Relaxed structures: P6/mmm MgB2(10-11) on Fm-3m Yb(110)

6 cells of MgB2(10-11) on 4 of Yb(110), with [2-1-1-3] along [1-1-1]; the film is strained by +0.7% and −0.4% in the plane and +0.1% along its normal. The learned potential PET-MAD placed the film on the substrate, for up to three pairs of terminations. DFT then relaxed up to 6 Å on each side of the interface, with the rest of the substrate held and the rest of the film rigid, and the same atoms of each slab alone.

The interface (72 B, 36 Mg and 28 Yb atoms), relaxed in r2SCAN+rVV10:
136
Lattice="7.5654 5.3495 0 -7.5654 5.3495 0 0 0 38.4" pbc="T T F"
Yb -3.787 5.34 6.796
Yb -0.004 5.34 6.796
Yb 3.779 5.34 6.796
Yb -0.004 10.69 6.796
Yb -1.893 2.667 8.768
Yb 1.889 2.667 8.768
Yb -1.893 8.017 8.768
Yb 1.889 8.017 8.768
Yb -7.563 5.347 10.696
Yb -3.78 5.347 10.696
Yb 0.002 5.347 10.696
Yb 3.785 5.347 10.696
Yb -1.891 2.675 12.712
Yb 1.891 2.675 12.712
Yb -1.891 8.024 12.712
Yb 1.891 8.024 12.712
Yb -0.058 5.362 14.474
Yb 3.801 5.388 14.579
Yb 0.004 10.583 14.595
Yb -3.787 5.321 14.657
Yb 1.77 2.703 16.056
Yb 1.794 7.87 16.274
Yb -1.853 7.596 17.755
Yb -2.785 3.388 17.908
Yb -0.683 1.104 17.955
Yb -5.32 5.306 18.029
Yb 0.482 5.368 17.994
Yb 3.598 4.633 18.056
B -0.644 6.568 19.944
B -1.896 2.101 19.98
B -4.362 3.948 19.955
B 1.921 4.826 19.998
B -6.903 5.705 19.997
B -3.132 8.405 19.95
Mg 2.005 2.364 20.143
Mg 0.742 8.531 20.116
Mg -3.001 5.854 20.304
Mg 3.252 6.806 20.269
Mg -0.548 4 20.407
Mg 5.8 4.929 20.39
B -1.633 7.831 20.546
B -0.376 1.566 20.59
B -2.887 3.373 20.607
B 3.425 4.294 20.627
B -5.394 5.174 20.613
B 0.869 6.04 20.556
B 1.514 6.939 22.043
B -0.996 8.719 22.05
B 0.267 2.465 22.076
B -2.267 4.26 22.085
B 4.039 5.157 22.085
B -4.782 6.047 22.075
Mg -4.647 3.576 22.423
Mg 1.673 4.462 22.438
Mg -7.147 5.348 22.436
Mg -0.857 6.257 22.434
Mg -3.385 8.034 22.425
Mg -2.126 1.792 22.451
B 1.816 2 22.732
B -3.225 5.573 22.747
B 3.068 6.463 22.738
B 0.55 8.239 22.711
B -0.711 3.775 22.762
B 5.597 4.673 22.755
B 2.44 2.886 24.182
B -0.084 4.663 24.192
B 6.22 5.554 24.192
B -2.602 6.457 24.185
B 3.695 7.345 24.18
B 1.175 9.122 24.178
Mg 0.067 2.201 24.532
Mg -2.461 3.986 24.535
Mg 3.847 4.88 24.537
Mg -4.979 5.77 24.533
Mg 1.325 6.665 24.522
Mg -1.194 8.445 24.526
B 1.476 4.199 24.885
B -1.045 5.982 24.885
B 5.259 6.874 24.885
B -3.567 7.765 24.885
B 2.737 8.657 24.885
B 0.216 10.44 24.885
B 0.833 0.613 26.298
B -1.689 2.396 26.298
B 4.616 3.288 26.298
B -4.211 4.179 26.298
B 2.094 5.071 26.298
B -0.428 6.854 26.298
Mg 2.242 2.612 26.626
Mg -0.279 4.395 26.626
Mg 6.025 5.287 26.626
Mg -2.801 6.179 26.626
Mg 3.503 7.07 26.626
Mg 0.981 8.853 26.626
B -0.117 1.945 26.989
B -2.639 3.729 26.989
B 3.665 4.62 26.989
B -5.161 5.512 26.989
B 1.143 6.403 26.989
B -1.378 8.187 26.989
B 0.494 2.812 28.424
B -2.028 4.596 28.424
B 4.277 5.487 28.424
B -4.55 6.379 28.424
B 1.755 7.27 28.424
B -0.767 9.053 28.424
Mg -1.884 2.127 28.661
Mg -4.406 3.91 28.661
Mg 1.899 4.802 28.661
Mg -6.928 5.694 28.661
Mg -0.623 6.585 28.661
Mg -3.145 8.368 28.661
B 2.025 2.301 29.107
B -0.497 4.084 29.107
B 5.808 4.976 29.107
B -3.019 5.867 29.107
B 3.286 6.759 29.107
B 0.764 8.542 29.107
B 2.639 3.173 30.688
B 0.117 4.957 30.688
B 6.421 5.848 30.688
B -2.405 6.74 30.688
B 3.9 7.631 30.688
B 1.378 9.414 30.688
Mg 0.254 2.478 30.884
Mg -2.267 4.261 30.884
Mg 4.037 5.152 30.884
Mg -4.789 6.044 30.884
Mg 1.515 6.935 30.884
Mg -1.006 8.719 30.884
B -2.148 1.751 31.016
B -4.67 3.534 31.016
B 1.634 4.426 31.016
B -7.192 5.317 31.016
B -0.888 6.209 31.016
B -3.409 7.992 31.016

The strained slab of P6/mmm MgB2(10-11) alone (72 B and 36 Mg atoms), relaxed in r2SCAN+rVV10:
108
Lattice="7.5654 5.3495 0 -7.5654 5.3495 0 0 0 24" pbc="T T F"
B -1.804 2.186 6.487
B -4.326 3.97 6.487
B 1.978 4.861 6.487
B -6.848 5.753 6.487
B -0.543 6.644 6.487
B -3.065 8.428 6.487
Mg 2.087 2.341 6.673
Mg -0.435 4.125 6.673
Mg 5.869 5.016 6.673
Mg -2.957 5.908 6.674
Mg 3.347 6.8 6.673
Mg 0.826 8.583 6.674
B -0.309 1.629 6.823
B -2.831 3.412 6.823
B 3.474 4.304 6.823
B -5.353 5.195 6.824
B 0.952 6.087 6.823
B -1.57 7.87 6.823
B 0.311 2.498 8.481
B -2.21 4.281 8.481
B 4.094 5.172 8.481
B -4.732 6.064 8.481
B 1.572 6.956 8.481
B -0.95 8.739 8.48
Mg -2.09 1.777 8.893
Mg -4.612 3.56 8.893
Mg 1.692 4.452 8.893
Mg -7.134 5.343 8.893
Mg -0.829 6.235 8.893
Mg -3.351 8.018 8.893
B 1.833 1.982 9.118
B -0.69 3.765 9.119
B 5.615 4.657 9.119
B -3.211 5.548 9.119
B 3.093 6.44 9.118
B 0.571 8.223 9.119
B 2.452 2.853 10.596
B -0.07 4.636 10.596
B 6.235 5.528 10.596
B -2.592 6.42 10.597
B 3.713 7.311 10.596
B 1.191 9.095 10.596
Mg 0.082 2.172 10.955
Mg -2.44 3.955 10.955
Mg 3.865 4.847 10.955
Mg -4.962 5.739 10.955
Mg 1.343 6.63 10.955
Mg -1.179 8.413 10.955
B 1.491 4.165 11.299
B -1.03 5.948 11.299
B 5.274 6.839 11.299
B -3.552 7.731 11.299
B 2.752 8.623 11.299
B 0.23 10.406 11.299
B -1.674 2.362 12.712
B -4.196 4.145 12.712
B 2.109 5.036 12.712
B -6.718 5.928 12.712
B -0.413 6.82 12.712
B -2.935 8.603 12.712
Mg 2.257 2.578 13.04
Mg -0.265 4.361 13.04
Mg 6.04 5.253 13.04
Mg -2.786 6.144 13.04
Mg 3.518 7.036 13.04
Mg 0.996 8.819 13.04
B -0.103 1.911 13.403
B -2.624 3.694 13.403
B 3.68 4.586 13.403
B -5.146 5.477 13.403
B 1.158 6.369 13.403
B -1.363 8.152 13.403
B 0.509 2.778 14.837
B -2.013 4.561 14.837
B 4.291 5.452 14.837
B -4.535 6.344 14.837
B 1.77 7.236 14.837
B -0.752 9.019 14.837
Mg -1.869 2.093 15.075
Mg -4.391 3.876 15.075
Mg 1.913 4.767 15.075
Mg -6.913 5.659 15.075
Mg -0.608 6.551 15.075
Mg -3.13 8.334 15.075
B 2.04 2.266 15.52
B -0.482 4.049 15.52
B 5.823 4.941 15.52
B -3.004 5.833 15.52
B 3.301 6.724 15.52
B 0.779 8.507 15.52
B 2.654 3.139 17.101
B 0.132 4.922 17.101
B 6.436 5.814 17.101
B -2.39 6.705 17.101
B 3.915 7.597 17.101
B 1.393 9.38 17.101
Mg 0.269 2.443 17.297
Mg -2.252 4.226 17.297
Mg 4.052 5.118 17.297
Mg -4.774 6.009 17.297
Mg 1.53 6.901 17.297
Mg -0.992 8.684 17.297
B -2.134 1.717 17.429
B -4.655 3.5 17.429
B 1.649 4.391 17.429
B -7.177 5.283 17.429
B -0.873 6.174 17.429
B -3.395 7.958 17.429
